Relaxed structures from a DFT study of cyclo[C(CH(CH2)2)CHCC(CH3)(O)CHCH] adsorbed on Ru(10-15)

They can include metastable forms and reference structures, such as a clean host or a free molecule. Learned potentials proposed many of the starting structures, and made any amorphous part.

A slab (C10H11ORu100), relaxed in rev-vdW-DF2 with the first 50 atoms held:
122
Lattice="14.2115 0 0 -6.4626 11.9131 0 0 0 25" pbc="T T F"
Ru 7.378 0.919 6
Ru 6.086 3.301 6
Ru 4.793 5.684 6
Ru 3.501 8.067 6
Ru 2.208 10.449 6
Ru 0.273 0.148 6.134
Ru -1.02 2.53 6.134
Ru -2.312 4.913 6.134
Ru -3.605 7.296 6.134
Ru -4.897 9.678 6.134
Ru 4.793 1.058 6.803
Ru 3.501 3.441 6.803
Ru 2.208 5.824 6.803
Ru 0.916 8.206 6.803
Ru -0.377 10.589 6.803
Ru 11.899 0.287 6.937
Ru 10.607 2.67 6.937
Ru 9.314 5.053 6.937
Ru 8.022 7.435 6.937
Ru 6.729 9.818 6.937
Ru 2.208 1.198 7.607
Ru 0.916 3.581 7.607
Ru -0.377 5.963 7.607
Ru -1.669 8.346 7.607
Ru -2.962 10.729 7.607
Ru 9.314 0.427 7.741
Ru 8.022 2.81 7.741
Ru 6.729 5.192 7.741
Ru 5.437 7.575 7.741
Ru 4.144 9.957 7.741
Ru -0.377 1.338 8.411
Ru -1.669 3.72 8.411
Ru -2.962 6.103 8.411
Ru -4.254 8.485 8.411
Ru -5.547 10.868 8.411
Ru 6.729 0.567 8.544
Ru 5.437 2.949 8.544
Ru 4.144 5.332 8.544
Ru 2.852 7.714 8.544
Ru 1.559 10.097 8.544
Ru 11.25 1.477 9.214
Ru 9.957 3.86 9.214
Ru 8.665 6.242 9.214
Ru 7.372 8.625 9.214
Ru 6.08 11.008 9.214
Ru 4.144 0.706 9.348
Ru 2.852 3.089 9.348
Ru 1.559 5.471 9.348
Ru 0.267 7.854 9.348
Ru -1.026 10.237 9.348
Ru 8.666 1.608 10.009
Ru 7.378 4.004 10.003
Ru 6.097 6.395 10.045
Ru 4.813 8.771 10.033
Ru 3.502 11.146 10.01
Ru 1.562 0.847 10.118
Ru 0.28 3.228 10.11
Ru -1.014 5.618 10.109
Ru -2.311 8.007 10.118
Ru -3.609 10.379 10.115
Ru 6.078 1.744 10.786
Ru 4.757 4.126 10.778
Ru 3.486 6.53 10.798
Ru 2.201 8.913 10.804
Ru 0.908 11.29 10.793
Ru 13.169 0.977 10.934
Ru 11.874 3.364 10.938
Ru 10.603 5.738 10.94
Ru 9.32 8.13 10.932
Ru 8.005 10.509 10.942
Ru 3.457 1.879 11.63
Ru 2.164 4.269 11.636
Ru 0.896 6.647 11.638
Ru -1.709 11.409 11.631
Ru 10.583 1.108 11.738
Ru 9.326 3.484 11.69
Ru -0.4 9.039 11.651
Ru 5.405 10.664 11.743
Ru 8.002 5.856 11.789
Ru 6.665 8.245 11.838
Ru 0.865 2.01 12.336
Ru -0.417 4.398 12.325
Ru -1.657 6.802 12.332
Ru -4.301 11.557 12.344
Ru -2.999 9.203 12.352
Ru 7.963 1.26 12.531
Ru 6.647 3.606 12.48
Ru 5.337 5.991 12.524
Ru 4.049 8.412 12.481
Ru 2.805 10.772 12.474
Ru 12.577 2.201 13.088
Ru 11.374 4.601 13.102
Ru 10.064 6.98 13.058
Ru 8.73 9.348 13.082
Ru 7.403 11.754 13.086
Ru 4.075 3.774 13.235
Ru 2.818 6.212 13.239
Ru 1.58 8.582 13.235
Ru 0.294 10.93 13.236
Ru 5.391 1.399 13.251
C 8.381 6.142 13.875
O 7.181 8.28 13.917
H 9.238 4.131 14.05
C 8.294 4.714 14.055
C 8.341 1.767 14.61
C 7.13 4.018 14.55
C 6.005 6.304 14.579
C 7.354 7.007 14.594
H 9.355 2.197 14.67
C 5.958 4.871 14.677
H 5.213 6.848 15.11
H 8.381 0.814 15.166
C 5.94 1.882 15.234
C 7.261 2.655 15.245
H 5.063 4.441 15.174
H 6.079 0.909 15.741
H 5.117 2.398 15.759
C 7.803 7.321 16.024
H 8.768 7.85 16.004
H 7.559 2.862 16.303
H 7.056 7.954 16.524
H 7.927 6.388 16.596

A slab (C10H11ORu100), relaxed in rev-vdW-DF2 with the first 50 atoms held:
122
Lattice="14.2115 0 0 -6.4626 11.9131 0 0 0 25" pbc="T T F"
Ru 7.378 0.919 6
Ru 6.086 3.301 6
Ru 4.793 5.684 6
Ru 3.501 8.067 6
Ru 2.208 10.449 6
Ru 0.273 0.148 6.134
Ru -1.02 2.53 6.134
Ru -2.312 4.913 6.134
Ru -3.605 7.296 6.134
Ru -4.897 9.678 6.134
Ru 4.793 1.058 6.803
Ru 3.501 3.441 6.803
Ru 2.208 5.824 6.803
Ru 0.916 8.206 6.803
Ru -0.377 10.589 6.803
Ru 11.899 0.287 6.937
Ru 10.607 2.67 6.937
Ru 9.314 5.053 6.937
Ru 8.022 7.435 6.937
Ru 6.729 9.818 6.937
Ru 2.208 1.198 7.607
Ru 0.916 3.581 7.607
Ru -0.377 5.963 7.607
Ru -1.669 8.346 7.607
Ru -2.962 10.729 7.607
Ru 9.314 0.427 7.741
Ru 8.022 2.81 7.741
Ru 6.729 5.192 7.741
Ru 5.437 7.575 7.741
Ru 4.144 9.957 7.741
Ru -0.377 1.338 8.411
Ru -1.669 3.72 8.411
Ru -2.962 6.103 8.411
Ru -4.254 8.485 8.411
Ru -5.547 10.868 8.411
Ru 6.729 0.567 8.544
Ru 5.437 2.949 8.544
Ru 4.144 5.332 8.544
Ru 2.852 7.714 8.544
Ru 1.559 10.097 8.544
Ru 11.25 1.477 9.214
Ru 9.957 3.86 9.214
Ru 8.665 6.242 9.214
Ru 7.372 8.625 9.214
Ru 6.08 11.008 9.214
Ru 4.144 0.706 9.348
Ru 2.852 3.089 9.348
Ru 1.559 5.471 9.348
Ru 0.267 7.854 9.348
Ru -1.026 10.237 9.348
Ru 8.675 1.614 10.002
Ru 7.374 4.009 10.016
Ru 6.084 6.391 10.007
Ru 4.804 8.78 10.03
Ru 3.508 11.15 10.048
Ru 1.561 0.85 10.118
Ru 0.279 3.228 10.118
Ru -1.019 5.614 10.112
Ru -2.31 7.999 10.111
Ru -3.607 10.379 10.11
Ru 6.066 1.759 10.806
Ru 4.791 4.149 10.792
Ru 3.502 6.516 10.803
Ru 2.201 8.898 10.801
Ru 0.881 11.277 10.785
Ru 13.186 1.002 10.935
Ru 11.876 3.365 10.942
Ru 10.586 5.742 10.934
Ru 9.293 8.125 10.933
Ru 8.014 10.513 10.936
Ru 3.475 1.867 11.642
Ru 2.182 4.269 11.65
Ru 0.879 6.647 11.64
Ru -0.414 9.022 11.622
Ru -1.707 11.4 11.627
Ru 9.3 3.53 11.693
Ru 7.997 5.884 11.743
Ru 6.716 8.246 11.742
Ru 10.556 1.113 11.79
Ru 5.392 10.618 11.817
Ru -0.399 4.419 12.335
Ru -1.719 6.781 12.331
Ru -3.011 9.168 12.331
Ru -4.269 11.541 12.34
Ru 0.895 2.026 12.354
Ru 7.992 1.215 12.502
Ru 6.685 3.635 12.499
Ru 5.393 6.016 12.472
Ru 4.079 8.339 12.479
Ru 2.771 10.703 12.577
Ru 12.547 2.227 13.083
Ru 11.322 4.625 13.093
Ru 9.995 6.963 13.086
Ru 8.725 9.333 13.082
Ru 7.473 11.78 13.064
Ru 4.132 3.828 13.215
Ru 2.881 6.18 13.233
Ru 1.549 8.483 13.23
Ru 5.464 1.513 13.293
Ru 0.197 10.912 13.255
C 10.907 1.199 13.887
O 5.798 11.03 13.889
C 9.582 1.75 14.224
H 9.496 2.841 14.328
H 7.365 3.512 14.544
C 3.6 10.872 14.598
C 4.792 11.792 14.591
C 8.48 0.935 14.654
C 2.29 11.406 14.725
C 6.595 2.713 14.753
C 6.068 0.429 15.079
H 3.797 9.895 15.058
H 1.579 10.767 15.263
C 7.212 1.422 15.362
H -0.261 11.282 15.403
H 5.885 3.175 15.46
H 5.12 0.725 15.572
C 11.78 0.135 16.008
H 12.693 0.748 15.958
H 7.426 1.552 16.448
H 5.551 11.094 16.504
H 11.027 0.676 16.601
